Relaxed point defects in Cs2Sn3I8 (C2/m)

Each is one defect in a periodic cell, named by the atoms that it adds and removes. Nearby atoms may have rearranged, and its site needn't be the most stable one. Unless it was free, the lattice is the bulk crystal's, which may come from another functional.

Sn in place of one Cs atom (Cs7I32Sn13, charge +1), relaxed in r2SCAN:
52
Lattice="-9.5879 7.0293 -0.4006 -1.1069 4.6862 14.0383 9.5879 11.7155 0.4006" pbc="T T T"
Sn 0.002 4.755 0.061
I -3.025 14.123 0.944
I -3.023 9.327 1.04
I -3.09 4.748 1.101
I 6.543 11.698 1.39
I 0.798 2.373 2.004
I 0.847 6.995 2.011
I 0.595 11.732 2.11
I 0.596 16.406 2.101
Sn -2.311 16.395 3.014
Sn -2.296 11.726 3.07
Sn -2.39 7.029 3.165
Sn 7.161 14.092 3.572
I -5.047 7.137 4.501
I -5.21 11.944 4.962
I 4.541 13.94 4.99
I -1.4 4.614 5.143
I -1.42 9.529 5.117
I -1.355 14.057 5.078
I -1.374 18.703 5.105
I 4.357 9.102 5.311
Cs -7.896 9.398 5.615
Cs 1.709 11.668 6.046
Cs 1.844 16.414 6.006
Sn 2.691 7.012 6.492
Cs -2.878 7.038 7.894
Cs -2.785 16.452 8.025
Cs -2.773 11.669 8.096
Cs 6.668 14.05 8.431
I -5.625 14.061 8.731
I 0.294 9.25 8.835
I 0.249 14.074 8.841
I 0.274 4.734 8.875
I 0.246 18.773 8.872
I -5.656 9.4 9.039
I 3.912 16.431 9.449
I 3.905 11.654 9.465
Sn -8.264 9.388 10.465
Sn 1.123 7.005 10.925
Sn 1.294 11.696 10.856
Sn 1.306 16.406 10.858
I -1.84 7.004 11.893
I -1.986 11.746 12.007
I -1.973 16.387 11.992
I -1.93 21.092 11.971
I -7.668 11.701 12.612
I 1.948 14.016 12.911
I 1.893 9.399 12.972
I 1.95 18.735 12.951
Sn -1.158 18.736 13.878
Sn -1.136 4.724 14.015
Sn -1.116 13.968 13.999

Sn in place of one Cs atom (Cs7I32Sn13, charge +2, atomic moments summing to 0.7 μB), relaxed in r2SCAN:
52
Lattice="-9.5879 7.0293 -0.4006 -1.1069 4.6862 14.0383 9.5879 11.7155 0.4006" pbc="T T T"
I -3.013 9.236 1.125
I -3.097 14.034 1.073
I -3.137 4.841 1.179
I 6.429 11.762 1.508
I 0.76 2.346 1.937
I 0.69 6.929 2.056
I 0.584 11.768 2.128
I 0.514 16.438 2.089
Sn -2.292 7.038 3.131
Sn -2.287 11.797 3.112
Sn -2.367 16.408 3.097
Sn 7.153 14.049 3.578
I -4.912 7.139 4.406
I -1.301 9.255 5.033
I -1.346 4.854 5.057
I -5.158 11.941 5.069
I 4.591 14 5.075
I -1.346 14.061 5.11
I -1.393 18.711 5.126
I 4.379 9.091 5.431
Cs -7.864 9.396 5.55
Cs 1.752 11.691 6.034
Cs 1.864 16.449 5.993
Sn 2.698 6.991 6.612
Cs -2.901 7.054 7.927
Cs -2.776 11.625 8.129
Cs -2.83 16.443 8.101
Cs 6.663 14.072 8.468
I 0.249 4.742 8.792
I 0.291 9.255 8.787
I 0.249 14.117 8.843
I -5.641 14.032 8.865
I 0.23 18.723 8.863
I -5.723 9.381 9.056
I 3.886 16.452 9.449
I 3.878 11.679 9.504
Sn -8.339 9.378 10.439
Sn 1.258 11.718 10.839
Sn 1.293 16.416 10.844
Sn 1.057 6.998 10.886
I -1.942 7.013 11.858
I -2.039 11.789 12.012
I -2.008 16.347 12.038
I -2.059 21.058 11.986
I -7.789 11.699 12.587
I 1.926 13.975 12.931
I 1.802 9.376 12.963
I 1.864 18.812 12.971
Sn -1.194 18.754 13.898
Sn -1.167 9.386 14.01
Sn -1.1 14.001 13.958
Sn 8.365 16.428 14.369
